Relaxed structures: amorphous Hf74La18Si8 oxide

A learned potential made each cell by melting and quenching, and DFT then relaxed it at 0 K.

A cell of the glass, with its volume free (Hf25La6O65Si3), relaxed in r2SCAN+rVV10:
99
Lattice="10.9572 0 0 0 10.9572 0 0 0 10.9572" pbc="T T T"
La 5.429 7.641 0.046
O 6.802 1.307 0.238
Hf 0.633 5.923 0.273
O 9.666 6.968 0.362
O 9.517 9.895 0.427
Hf 5.244 0.078 0.561
O 1.004 7.972 0.612
O 3.276 10.115 0.673
Si 9.746 2.534 0.787
O 7.274 5.979 0.928
Hf 2.78 2.885 1.04
La 6.156 3.44 0.96
O 0.272 3.137 1.08
O 8.655 3.657 1.276
O 4.404 1.691 1.478
O 2.056 4.857 1.663
O 3.696 7.346 1.662
O 5.922 9.533 1.697
O 9.562 1.238 1.758
Si 9.989 10.638 1.777
Hf 2.264 8.813 1.909
O 10.646 5.488 2.103
O 0.605 10.454 2.202
Hf 8.671 5.488 2.401
O 4.492 4.352 2.762
O 2.08 2.335 2.866
Hf 3.101 5.946 3.035
Hf 0.487 3.854 3.073
O 9.152 10.127 3.131
O 1.772 7.524 3.414
La 6.945 8.716 3.545
O 2.839 10.119 3.461
O 7.03 4.874 3.698
O 8.775 6.977 3.726
Hf 1.493 0.714 3.841
O 0.026 2.161 4.214
O 9.603 4.389 4.194
O 1.649 4.937 4.227
O 4.795 8.213 4.452
O 5.93 10.644 4.546
Hf 5.238 4.12 4.632
Si 9.373 10.635 4.698
O 3.972 5.764 4.951
La 0.001 7.726 4.966
O 8.61 1.069 5.064
Hf 4.073 10.043 5.053
O 10.952 10.617 5.068
O 2.695 0.737 5.43
Hf 8.111 5.669 5.375
O 3.556 3.278 5.541
O 8.669 9.434 5.505
O 6.14 2.565 5.579
O 6.951 7.421 5.631
Hf 9.888 2.83 5.78
Hf 6.787 0.746 6.07
Hf 2.215 4.807 6.188
Hf 5.013 7.096 6.217
O 6.145 5.16 6.301
O 1.304 6.578 6.388
O 0.4 3.886 6.52
O 9.28 6.883 6.491
O 8.495 4.063 6.607
O 3.83 8.783 6.69
O 4.805 0.308 6.806
O 1.125 9.061 6.77
Hf 3.481 1.908 7.038
O 10.265 1.479 7.31
Hf 7.992 8.328 7.295
O 3.479 6.096 7.541
O 7.006 10.176 7.465
Hf 0.258 10.664 7.532
Hf 6.764 3.609 7.673
O 7.404 1.751 7.766
O 2.476 3.529 7.849
Hf 2.118 7.733 7.893
O 5.986 7.897 7.907
O 1.981 0.785 7.997
O 4.871 3.141 8.115
O 9.533 9.571 8.256
Hf 5.047 9.758 8.289
La 0.453 3.118 8.978
O 8.457 7.456 9.131
Hf 3.779 4.645 9.163
O 0.669 7.244 9.181
O 3.325 8.914 9.171
O 4.374 0.44 9.472
La 8.091 0.373 9.514
O 7.335 4.221 9.46
O 0.653 10.085 9.482
O 5.121 5.938 9.727
Hf 2.474 10.87 9.924
O 1.951 4.908 10.014
O 10.223 4.879 10.015
Hf 10.276 8.479 10.02
O 6.154 9.717 10.029
O 9.63 2.034 10.22
Hf 8.448 5.751 10.156
O 1.98 1.734 10.591
O 4.208 3.683 10.845

A cell of the glass, with its volume free (Hf25La6O65Si3), relaxed in r2SCAN+rVV10:
99
Lattice="10.7896 0 0 0 10.7896 0 0 0 10.7896" pbc="T T T"
Hf 1.901 1.739 0.111
O 6.642 3.807 0.314
Hf 7.056 10.476 0.28
O 4.141 7.065 0.437
O 8.759 0.778 0.59
O 0.196 8.335 0.687
Hf 5.447 5.401 0.779
O 7.061 6.658 0.774
O 3.643 1.037 0.899
Hf 0.246 4.518 0.915
Hf 1.937 7.445 0.968
O 6.338 1.412 1.187
Hf 8.046 2.634 1.324
O 8.236 9.089 1.341
O 2.687 9.368 1.389
O 5.616 9.383 1.362
O 4.447 3.801 1.549
O 1.18 2.758 1.771
La 10.273 10.285 1.945
O 9.398 4.087 2.132
O 0.844 5.983 2.208
Hf 6.916 7.931 2.27
O 5.445 6.213 2.769
O 2.931 7.244 2.858
O 8.705 1.299 2.987
La 3.93 10.644 2.997
O 7.171 3.248 3.344
O 8.603 6.699 3.301
O 1.163 0.311 3.384
Si 4.363 7.1 3.607
Hf 1.5 2.364 3.815
O 3.493 1.93 3.924
O 10.537 8.592 3.853
Si 7.599 1.792 4.042
La 4.739 3.791 4.009
O 5.28 8.434 3.955
O 6.344 0.739 4.135
O 2.274 4.257 4.106
Hf 9.039 4.598 4.081
Hf 1.597 6.082 4.097
O 7.883 8.958 4.05
Si 9.133 7.892 4.309
O 10.467 3.019 4.607
O 2.916 9.486 4.664
O 10.584 5.584 4.923
O 3.864 6.271 4.906
Hf 0.989 9.823 5.088
O 7.544 5.26 5.295
Hf 6.482 9.842 5.285
O 8.208 2.232 5.5
O 10.01 10.675 5.644
O 1.464 1.413 5.695
O 1.343 7.51 5.66
O 9.121 7.506 5.897
Hf 10.295 1.679 6.233
O 5.612 3.016 6.2
La 3.569 8.199 6.459
O 4.815 10.31 6.563
O 7.246 0.196 6.702
O 6.646 8.378 6.717
Hf 7.305 6.412 6.843
Hf 10.76 6.637 6.944
O 1.79 9.779 7.06
La 3.121 1.183 7.321
O 3.125 3.662 7.346
Hf 7.162 2.17 7.389
O 5.326 6.237 7.514
Hf 5.021 4.21 7.744
O 9.171 2.503 7.83
O 0.168 4.74 7.813
O 7.278 4.33 7.935
O 2.5 6.224 7.973
O 0.405 1.011 8.098
O 8.859 6.307 8.095
Hf 6.272 9.938 8.244
O 0.207 7.889 8.375
O 5.542 2.484 8.715
O 4.62 8.69 8.777
Hf 1.952 4.414 8.879
Hf 9.187 4.37 8.87
Hf 0.901 9.737 8.916
O 7.558 0.787 9.055
Hf 3.877 6.879 9.248
O 9.687 9.907 9.23
O 2.624 0.126 9.446
Hf 9.597 1.124 9.473
O 4.625 4.982 9.688
O 7.165 8.942 9.656
O 3.145 2.82 9.769
O 2.382 8.323 9.839
O 5.327 0.155 9.853
O 0.661 3.262 10.02
La 9.122 7.721 10.165
O 8.981 2.986 10.354
O 9.789 5.456 10.459
O 1.853 5.6 10.594
Hf 3.832 9.723 10.575
O 0.438 0.424 10.716
Hf 5.019 2.426 10.774

A cell of the glass, with its volume free (Hf26La6O65Si2), relaxed in r2SCAN+rVV10:
99
Lattice="10.7846 0 0 0 10.7846 0 0 0 10.7846" pbc="T T T"
La 7.992 6.608 0.133
O 2.532 0.876 0.163
La 8.141 2.825 0.31
O 4.662 6.405 0.353
O 3.074 8.509 0.637
Hf 0.647 7.827 0.929
O 1.518 4.456 1.076
O 9.554 8.536 1.12
O 8.494 0.29 1.195
Hf 4.916 4.481 1.272
O 6.883 4.889 1.328
Hf 6.672 10.091 1.293
Hf 1.499 2.386 1.429
O 5.973 2.473 1.355
O 3.604 2.863 1.435
O 4.79 0.207 1.529
Hf 2.833 10.283 1.647
O 5.936 8.291 2.041
Hf 4.057 7.402 2.141
O 0.967 9.603 2.122
O 10.578 6.153 2.265
O 0.024 1.221 2.356
O 8.808 3.277 2.469
O 1.979 7.279 2.505
O 3.584 5.462 2.636
Hf 9.763 10.201 2.604
O 2.802 1.101 3.022
Hf 1.584 5.261 3.103
O 7.93 6.377 3.068
Hf 5.007 1.883 3.151
O 7.664 9.716 3.222
O 1.093 3.252 3.295
O 5.374 4.01 3.278
O 3.407 9.184 3.311
Hf 7.369 4.296 3.486
Hf 10.035 2.525 3.826
Hf 6.901 7.903 3.874
O 10.166 8.582 3.943
O 5.398 0.109 4.122
O 6.948 2.139 4.097
Hf 9.734 6.533 4.125
O 5.005 7.225 4.113
O 9.295 0.63 4.224
Hf 1.485 8.477 4.2
O 0.878 6.553 4.612
O 9.442 4.476 4.662
O 1.136 10.485 4.823
O 4.112 2.47 4.927
Hf 2.202 1.484 4.964
Hf 7.279 0.343 5.075
Hf 4.349 9.367 5.139
O 2.207 4.531 5.223
O 6.805 4.893 5.342
La 4.481 5.121 5.329
O 0.368 2.131 5.573
O 8.301 7.095 5.58
O 2.835 8.207 5.641
O 6.287 8.933 5.574
O 8.591 9.693 5.867
Hf 10.288 10.675 6.048
O 3.409 0.109 6.124
O 8.673 1.499 6.446
O 6.038 0.519 6.822
Hf 4.499 1.86 6.886
O 2.483 2.301 6.937
Hf 1.128 3.921 6.853
La 8.454 5.045 7.085
O 0.09 5.788 7.147
Hf 7.707 8.354 7.148
O 0.298 9.075 7.08
O 5.304 3.629 7.373
O 10.058 3.361 7.739
Si 9.425 1.866 7.841
O 10.621 0.716 7.951
O 5.885 8.213 8.146
Hf 0.411 7.42 8.245
O 7.884 10.013 8.216
O 4.395 5.834 8.284
O 9.007 7.417 8.44
O 2.428 7.808 8.515
La 2.159 10.341 8.565
O 1.744 4.254 8.683
Si 5.366 4.609 8.69
Hf 5.961 10.341 8.736
O 4.333 1.184 8.765
O 6.875 5.154 8.919
O 8.523 1.708 9.134
Hf 4.178 7.555 9.375
O 4.208 9.583 9.396
La 9.317 10.174 9.918
O 4.929 3.711 10.023
O 0.611 9.133 9.967
Hf 0.428 4.447 10.144
O 9.226 4.772 10.25
O 0.486 6.548 10.166
O 6.326 0.667 10.369
O 7.081 8.989 10.52
Hf 4.562 1.689 10.735
O 0.143 2.532 10.747

A cell of the glass, with its volume free (Hf25La6O65Si3), relaxed in r2SCAN+rVV10:
99
Lattice="10.8601 0 0 0 10.8601 0 0 0 10.8601" pbc="T T T"
O 10.839 10.369 0.171
O 8.635 0.978 0.297
O 9.075 7.696 0.344
O 5.637 4.579 0.426
O 5.161 9.638 0.662
La 6.207 2.094 0.775
O 0.259 5.874 0.857
O 3.816 1.868 1.005
O 2.207 9.2 0.965
O 0.778 2.696 1.06
Hf 3.598 10.687 1.383
O 8.248 5.405 1.484
Hf 9.763 2.031 1.631
O 2.861 4.154 1.596
O 6.296 7.349 1.693
O 7.903 9.57 1.672
O 3.682 6.808 1.804
Hf 0.94 4.541 2.215
Hf 5.214 5.473 2.244
Hf 8.361 7.359 2.248
O 7.891 2.654 2.298
O 5.335 0.566 2.441
Hf 6.056 9.449 2.61
O 5.327 3.384 2.77
Hf 3.395 2.665 2.928
O 9.947 8.555 2.948
O 2.647 0.715 3.039
O 10.126 3.638 3.019
O 10 0.785 3.161
Hf 8.245 4.39 3.337
O 4.065 9.172 3.302
O 1.386 6.09 3.609
O 6.697 5.687 3.713
Hf 3.134 7.37 3.726
O 1.693 3.42 3.784
O 9.34 6.165 3.75
O 4.034 5.51 3.921
O 7.407 8.249 3.916
Hf 8.977 10.101 3.982
O 7.059 10.617 4.01
O 1.601 8.677 4.282
Hf 10.773 7.448 4.44
La 6.132 1.714 4.528
Hf 2.518 10.47 4.726
O 3.812 2.944 4.989
O 7.827 3.332 5.04
Hf 2.581 4.657 5.194
La 10.408 2.282 5.359
Hf 6.906 6.946 5.421
O 4.299 0.197 5.486
O 9.828 8.986 5.497
O 9.011 0.444 5.736
O 1.465 0.932 5.717
O 5.137 7.933 5.744
O 2.834 6.705 5.752
O 0.931 3.99 6.282
O 8.348 5.645 6.289
O 0.16 6.83 6.413
O 5.813 5.511 6.559
O 2.72 9.425 6.68
O 5.962 2.308 6.935
O 7.764 8.079 6.897
Hf 4.797 9.607 6.892
Hf 7.262 4.028 6.976
La 3.184 1.996 7.146
O 6.715 10.627 7.079
O 3.249 4.539 7.184
Hf 4.194 6.476 7.297
Hf 8.784 9.918 7.255
Hf 1.291 8.229 7.477
O 8.961 3.098 7.57
Hf 9.257 6.801 7.67
Si 6.11 1.028 7.953
O 10.191 8.596 8.106
Hf 1.341 4.676 8.19
O 4.634 0.414 8.261
O 2.222 6.676 8.293
O 4.688 8.227 8.342
O 9.633 0.394 8.546
O 1.514 2.671 8.721
O 6.628 4.076 8.903
O 10.525 5.617 8.861
O 6.969 1.442 9.239
O 8.08 6.333 9.243
Hf 8.907 2.05 9.254
O 4.674 5.877 9.294
O 7.773 9.422 9.299
O 1.607 8.967 9.363
O 4.272 3.112 9.573
Si 5.258 4.41 9.695
O 2.086 4.709 10.066
La 6.27 7.833 10.104
O 2.384 0.488 10.506
Hf 2.414 2.785 10.605
Hf 9.379 5.561 10.637
Si 1.461 10.01 10.591
O 9.357 3.479 10.652
La 2.347 6.899 10.748
Hf 8.975 9.76 10.812

A cell of the glass, with its volume free (Hf25La6O65Si3), relaxed in r2SCAN+rVV10:
99
Lattice="10.9019 0 0 0 10.9019 0 0 0 10.9019" pbc="T T T"
O 2.291 0.634 0.126
O 7.76 0.605 0.35
La 7.778 3.184 0.259
O 5.708 9.61 0.407
Hf 4.7 4.83 0.589
O 10.71 1.196 0.726
O 4.092 2.954 0.746
O 3.106 6.197 0.66
O 2.372 8.952 0.692
O 9.965 3.564 0.876
O 5.897 6.541 0.927
O 10.515 7.368 0.894
Hf 0.716 10.27 1.115
Hf 10.478 5.359 1.48
Si 8.396 0.418 1.847
O 4.295 0.176 1.866
Hf 3.068 1.732 1.861
O 6.302 4.112 1.923
O 8.523 5.992 2.002
Hf 8.866 8.041 1.989
O 9.533 10.125 1.979
O 1.67 3.317 2.133
Hf 2.633 7.542 2.127
O 8.696 1.911 2.444
Hf 10.739 2.33 2.467
Hf 5.736 9.714 2.461
O 6.99 8.131 2.644
O 1.323 0.667 2.667
O 4.245 5.496 2.737
O 1.292 5.951 2.659
O 1.012 8.818 2.82
O 7.222 0.066 2.929
Hf 6.412 6.051 2.882
O 4.144 8.558 2.877
O 10.315 4.253 3.319
Hf 2.767 4.393 3.447
O 3.883 2.707 3.524
La 6.38 2.67 3.92
O 9.477 7.712 3.929
Hf 0.506 7.203 4.185
O 10.876 1.993 4.515
O 6.648 4.794 4.508
O 2.575 7.31 4.497
O 5.543 7.056 4.551
O 5.532 10.057 4.623
La 0.564 10.646 4.86
Hf 4.164 8.549 4.983
Hf 10.793 3.918 5.256
O 2.035 3.992 5.291
O 9.177 10.048 5.423
O 0.154 5.864 5.541
O 7.504 1.574 5.665
O 0.278 8.501 5.729
Hf 7.289 10.38 5.743
O 2.839 9.925 5.803
O 8.377 6.033 6.063
Hf 6.334 6.126 6.148
Hf 9.187 7.917 6.211
O 7.24 8.381 6.217
O 9.635 3.502 6.763
O 4.767 4.943 6.848
O 4.512 7.846 6.919
Hf 2.907 4.016 7.158
O 4.35 2.457 7.331
O 7.161 3.876 7.268
La 1.763 7.973 7.3
Hf 8.209 2.082 7.571
O 7.28 0.043 7.693
La 3.102 0.582 7.693
O 2.044 5.692 7.739
O 0.886 10.453 7.724
O 1.712 2.554 7.869
O 10.033 6.767 7.861
Hf 8.729 5.182 7.986
O 9.516 9.107 8.132
O 6.929 6.275 8.16
Hf 5.536 3.706 8.42
Si 4.709 8.193 8.506
O 9.72 0.944 8.553
Si 10.427 10.385 8.607
O 6.168 8.797 8.93
O 3.487 9.239 8.872
O 6.775 2.074 9.131
O 9.059 3.461 9.146
O 3.656 4.336 9.36
O 4.773 0.448 9.507
O 4.536 6.91 9.455
O 1.143 7.542 9.481
Hf 6.651 10.783 9.624
Hf 10.004 7.704 9.74
La 0.282 2.672 9.808
Hf 2.269 5.896 9.766
O 8.723 6.028 9.956
O 6.222 4.656 10.122
Hf 6.807 6.973 10.088
O 10.731 9.836 10.15
O 0.741 4.979 10.586
O 8.211 8.346 10.829
Hf 3.8 10.171 10.85

A cell of the glass, with its volume free (Hf25La6O65Si3), relaxed in r2SCAN+rVV10:
99
Lattice="10.9328 0 0 0 10.9328 0 0 0 10.9328" pbc="T T T"
Hf 4.378 2.121 0.121
La 2.564 4.961 0.231
O 7.367 5.119 0.152
O 0.931 9.778 0.185
O 3.331 8.616 0.307
O 6.049 8.799 0.419
Hf 7.772 1.065 0.495
O 2.125 1.493 0.615
O 8.965 2.648 0.591
O 9.454 10.791 0.731
O 10.723 4.721 1.019
O 8.944 8.086 1.233
Hf 2.748 10.46 1.164
O 4.324 6.077 1.417
La 0.027 1.91 1.499
O 6.331 2.47 1.537
Hf 5.857 4.722 1.548
O 3.93 3.409 1.69
Hf 4.816 7.986 1.709
O 4.45 0.701 1.78
O 6.712 6.728 1.77
Hf 10.513 9.275 1.862
O 7.042 0.142 2.166
O 0.581 7.624 2.162
Si 5.857 1.183 2.513
O 2.081 5.246 2.504
O 1.131 10.628 2.641
Hf 0.192 5.739 2.692
O 3.424 9.268 2.732
Hf 7.948 7.79 3.024
O 9.223 1.776 3.45
O 0.1 3.621 3.428
O 9.204 6.279 3.431
O 5.928 8.447 3.374
O 9.318 9.348 3.512
O 5.879 4.502 3.66
La 3.485 4.074 3.895
O 5.742 1.609 4.05
Si 9.822 3.024 4.303
Hf 2.369 10.015 4.279
O 2.955 1.067 4.518
O 8.694 4.091 4.808
O 0.419 6.01 4.832
La 8.866 0.132 5.09
O 7.685 7.541 5.125
O 3.192 6.369 5.323
O 1.506 8.405 5.268
Hf 5.959 8.697 5.329
Hf 6.676 3.673 5.414
O 4.119 9.788 5.354
O 6.703 10.466 5.416
Hf 9.246 6.204 5.528
O 0.786 10.753 5.544
O 10.479 2.271 5.622
Si 1.622 6.794 5.554
Hf 4.845 0.756 5.75
Hf 1.559 1.726 5.897
O 4.835 2.939 5.938
O 2.331 3.6 5.895
O 7.601 2.074 6.487
O 10.076 7.649 6.639
O 6.648 4.959 6.851
O 5.428 7.836 7.002
Hf 0.344 9.283 6.972
O 3.268 1.197 7.103
O 9.8 5.094 7.084
O 1.574 6.744 7.204
Hf 3.809 6.805 7.313
O 9.789 10.533 7.416
O 5.658 0.217 7.598
Hf 3.505 3.225 7.597
O 1.251 2.273 7.807
La 9.878 2.723 7.936
O 4.059 5.126 8.246
Hf 6.8 1.635 8.35
O 5.361 2.955 8.421
O 1.588 10.126 8.361
Hf 10.685 6.312 8.482
O 3.41 8.206 8.6
O 10.8 8.458 8.933
Hf 6.229 4.815 9
O 7.895 3.558 9.066
La 5.333 9.425 9.235
Hf 1.884 1.028 9.333
O 10.765 4.37 9.324
O 8.385 0.868 9.352
O 6.134 6.794 9.409
Hf 9.71 10.241 9.541
O 3.009 2.814 9.604
O 9.127 6.394 9.749
O 8.063 9.104 9.658
O 10.906 1.123 9.801
Hf 1.834 8.483 9.799
O 1.38 6.556 9.88
O 3.569 0.088 10.182
O 6.053 1.081 10.291
O 5.104 4.112 10.621
Hf 9.221 4.472 10.636
Hf 7.571 7.406 10.733
